Relaxed structures from a DFT study of interstitial C at the 1/2⟨110⟩ edge dislocation in Ni (Fm-3m)

They can include metastable forms and reference structures, such as a clean host or a free molecule. Learned potentials proposed many of the starting structures, and made any amorphous part.

The defect in the perfect supercell (CNi288, net moment 181.9 μB), relaxed in RPBE with the first 44 atoms held:
289
Lattice="20.1097 0 0 10.0548 18.4719 0 0 0 8.7077" pbc="T T T"
Ni 7.541 0 0
Ni 12.569 6.157 0
Ni 22.623 6.157 0
Ni 17.596 12.315 0
Ni 6.284 2.052 0.726
Ni 8.798 2.052 0.726
Ni 16.339 8.21 0.726
Ni 18.853 8.21 0.726
Ni 5.027 4.105 1.451
Ni 7.541 4.105 1.451
Ni 10.055 4.105 1.451
Ni 17.596 10.262 1.451
Ni 17.596 16.42 1.451
Ni 7.541 2.052 2.903
Ni 15.082 8.21 2.903
Ni 17.596 8.21 2.903
Ni 20.11 8.21 2.903
Ni 17.596 14.367 2.903
Ni 6.284 4.105 3.628
Ni 8.798 4.105 3.628
Ni 16.339 10.262 3.628
Ni 18.853 10.262 3.628
Ni 7.541 0 4.354
Ni 12.569 6.157 4.354
Ni 22.623 6.157 4.354
Ni 17.596 12.315 4.354
Ni 6.284 2.052 5.08
Ni 8.798 2.052 5.08
Ni 16.339 8.21 5.08
Ni 18.853 8.21 5.08
Ni 5.027 4.105 5.805
Ni 7.541 4.105 5.805
Ni 10.055 4.105 5.805
Ni 17.596 10.262 5.805
Ni 17.596 16.42 5.805
Ni 7.541 2.052 7.257
Ni 15.082 8.21 7.257
Ni 17.596 8.21 7.257
Ni 20.11 8.21 7.257
Ni 17.596 14.367 7.257
Ni 6.284 4.105 7.982
Ni 8.798 4.105 7.982
Ni 16.339 10.262 7.982
Ni 18.853 10.262 7.982
Ni 0.011 0.02 0.004
Ni 2.521 0.003 0.002
Ni 5.03 0.001 0.001
Ni 10.052 0.001 0.001
Ni 12.562 0.003 0.001
Ni 15.071 0.019 0.004
Ni 5.026 6.154 0.001
Ni 7.541 6.153 0.002
Ni 10.056 6.154 0.001
Ni 7.541 12.259 0.005
Ni 15.085 12.313 -0.001
C 27.651 15.393 0
Ni 1.262 2.061 0.726
Ni 3.773 2.054 0.726
Ni 11.309 2.054 0.726
Ni 13.82 2.061 0.726
Ni 16.335 2.071 0.723
Ni 18.857 2.071 0.723
Ni 6.283 8.201 0.729
Ni 8.799 8.201 0.729
Ni 11.312 8.207 0.727
Ni 13.825 8.21 0.726
Ni 21.367 8.21 0.726
Ni 23.879 8.207 0.727
Ni 11.337 14.368 0.725
Ni 13.837 14.366 0.725
Ni 16.342 14.367 0.726
Ni 18.85 14.367 0.726
Ni 21.355 14.367 0.725
Ni 23.855 14.369 0.724
Ni 8.858 14.319 0.76
Ni 26.333 14.319 0.76
Ni 15.08 4.113 1.45
Ni 17.596 4.115 1.448
Ni 20.112 4.113 1.45
Ni 2.515 4.107 1.452
Ni 12.567 4.108 1.451
Ni 7.541 10.245 1.46
Ni 10.056 10.255 1.455
Ni 12.569 10.261 1.452
Ni 15.083 10.262 1.451
Ni 20.109 10.262 1.451
Ni 22.623 10.262 1.452
Ni 25.136 10.255 1.455
Ni 10.102 16.439 1.471
Ni 12.587 16.423 1.454
Ni 15.089 16.421 1.453
Ni 20.102 16.421 1.452
Ni 22.605 16.423 1.454
Ni 25.089 16.44 1.47
Ni 27.65 16.472 1.514
Ni 1.27 0.011 2.18
Ni 3.777 0.003 2.18
Ni 6.286 0.001 2.178
Ni 8.796 0.001 2.178
Ni 11.305 0.003 2.179
Ni 13.812 0.011 2.18
Ni 16.325 0.022 2.173
Ni 18.866 0.022 2.173
Ni 3.771 6.157 2.178
Ni 6.284 6.154 2.179
Ni 8.798 6.154 2.179
Ni 11.311 6.157 2.178
Ni 13.825 6.16 2.177
Ni 16.339 6.161 2.176
Ni 18.853 6.161 2.176
Ni 21.368 6.16 2.177
Ni 8.796 12.296 2.193
Ni 11.312 12.315 2.176
Ni 13.828 12.313 2.176
Ni 16.34 12.314 2.176
Ni 18.852 12.314 2.176
Ni 21.364 12.314 2.175
Ni 23.88 12.316 2.175
Ni 26.396 12.296 2.193
Ni 2.518 2.057 2.904
Ni 5.029 2.054 2.904
Ni 10.053 2.054 2.904
Ni 12.564 2.057 2.904
Ni 15.077 2.062 2.901
Ni 17.596 2.064 2.896
Ni 20.115 2.062 2.901
Ni 5.027 8.207 2.905
Ni 7.541 8.203 2.907
Ni 10.055 8.207 2.906
Ni 12.569 8.21 2.903
Ni 22.623 8.21 2.903
Ni 10.071 14.368 2.916
Ni 12.58 14.367 2.902
Ni 15.087 14.366 2.902
Ni 20.105 14.367 2.902
Ni 22.612 14.367 2.902
Ni 25.121 14.369 2.916
Ni 27.651 14.35 2.949
Ni 3.772 4.106 3.629
Ni 11.31 4.106 3.629
Ni 13.824 4.108 3.627
Ni 16.339 4.111 3.625
Ni 18.853 4.111 3.625
Ni 21.368 4.108 3.628
Ni 6.284 10.255 3.636
Ni 8.798 10.254 3.636
Ni 11.314 10.26 3.629
Ni 13.827 10.261 3.627
Ni 21.365 10.261 3.627
Ni 23.878 10.26 3.628
Ni 11.329 16.423 3.632
Ni 13.834 16.421 3.63
Ni 16.341 16.42 3.629
Ni 18.85 16.42 3.629
Ni 21.357 16.421 3.63
Ni 23.863 16.423 3.631
Ni 26.376 16.421 3.631
Ni 28.924 16.422 3.631
Ni 17.596 0.008 4.335
Ni 0.006 0.006 4.35
Ni 2.52 0.003 4.357
Ni 5.03 0.001 4.356
Ni 10.052 0.002 4.356
Ni 12.562 0.004 4.357
Ni 15.076 0.006 4.35
Ni 5.027 6.156 4.355
Ni 7.541 6.154 4.356
Ni 10.055 6.156 4.355
Ni 15.082 6.159 4.353
Ni 17.596 6.161 4.352
Ni 20.11 6.159 4.353
Ni 7.541 12.307 4.372
Ni 10.061 12.309 4.358
Ni 12.575 12.311 4.351
Ni 15.085 12.313 4.352
Ni 20.107 12.313 4.352
Ni 22.617 12.312 4.351
Ni 25.131 12.309 4.358
Ni 1.259 2.054 5.079
Ni 3.772 2.054 5.081
Ni 11.31 2.054 5.081
Ni 13.823 2.055 5.079
Ni 16.339 2.061 5.072
Ni 18.853 2.061 5.072
Ni 6.284 8.204 5.083
Ni 8.798 8.204 5.083
Ni 11.313 8.206 5.08
Ni 13.827 8.209 5.079
Ni 21.365 8.209 5.079
Ni 23.878 8.207 5.08
Ni 8.815 14.365 5.077
Ni 11.329 14.363 5.077
Ni 13.835 14.365 5.078
Ni 16.342 14.367 5.079
Ni 18.85 14.367 5.079
Ni 21.357 14.366 5.078
Ni 23.863 14.364 5.076
Ni 26.377 14.365 5.077
Ni 2.514 4.105 5.805
Ni 12.569 4.105 5.805
Ni 15.082 4.108 5.802
Ni 17.596 4.112 5.8
Ni 20.11 4.108 5.803
Ni 7.541 10.251 5.812
Ni 10.06 10.252 5.807
Ni 12.573 10.258 5.804
Ni 15.084 10.261 5.804
Ni 20.108 10.261 5.804
Ni 22.619 10.258 5.803
Ni 25.132 10.252 5.806
Ni 10.07 16.418 5.792
Ni 12.58 16.42 5.806
Ni 15.087 16.42 5.806
Ni 20.105 16.42 5.806
Ni 22.612 16.42 5.806
Ni 25.121 16.419 5.792
Ni 27.651 16.437 5.759
Ni 1.257 -0.001 6.532
Ni 3.773 0.001 6.532
Ni 6.285 0.001 6.532
Ni 8.797 0.001 6.532
Ni 11.309 0.002 6.532
Ni 13.825 0 6.532
Ni 16.341 0.018 6.515
Ni 18.851 0.019 6.515
Ni 3.769 6.155 6.531
Ni 6.284 6.154 6.532
Ni 8.798 6.154 6.532
Ni 11.313 6.155 6.531
Ni 13.826 6.157 6.53
Ni 16.339 6.16 6.529
Ni 18.853 6.16 6.529
Ni 21.366 6.157 6.53
Ni 8.811 12.293 6.535
Ni 11.325 12.304 6.528
Ni 13.832 12.311 6.529
Ni 16.341 12.313 6.53
Ni 18.851 12.314 6.53
Ni 21.36 12.311 6.528
Ni 23.867 12.304 6.527
Ni 26.381 12.293 6.534
Ni 17.596 2.07 7.248
Ni 10.102 14.348 7.237
Ni 25.089 14.347 7.237
Ni 27.651 14.314 7.194
Ni 2.514 2.053 7.256
Ni 5.028 2.053 7.257
Ni 10.054 2.053 7.257
Ni 12.568 2.053 7.256
Ni 15.081 2.06 7.253
Ni 20.111 2.059 7.253
Ni 5.025 8.202 7.258
Ni 7.541 8.2 7.26
Ni 10.057 8.202 7.258
Ni 12.57 8.207 7.257
Ni 22.622 8.207 7.256
Ni 12.587 14.364 7.254
Ni 15.089 14.366 7.255
Ni 20.102 14.366 7.255
Ni 22.605 14.364 7.254
Ni 26.334 16.468 7.947
Ni 28.967 16.468 7.947
Ni 3.77 4.104 7.982
Ni 11.312 4.104 7.982
Ni 13.825 4.108 7.981
Ni 16.338 4.113 7.979
Ni 18.854 4.113 7.979
Ni 21.367 4.108 7.981
Ni 6.28 10.244 7.985
Ni 8.802 10.244 7.985
Ni 11.316 10.254 7.982
Ni 13.828 10.261 7.982
Ni 21.364 10.261 7.981
Ni 23.875 10.254 7.982
Ni 11.337 16.418 7.983
Ni 13.837 16.42 7.983
Ni 16.342 16.42 7.982
Ni 18.85 16.42 7.982
Ni 21.355 16.421 7.983
Ni 23.855 16.419 7.983
Ni 17.596 0.057 8.703
Ni 15.082 6.16 8.707
Ni 17.596 6.162 8.706
Ni 20.11 6.16 8.707
Ni 10.066 12.295 8.704
Ni 12.575 12.311 8.707
Ni 20.107 12.313 8.707
Ni 22.616 12.312 8.706
Ni 25.126 12.296 8.703
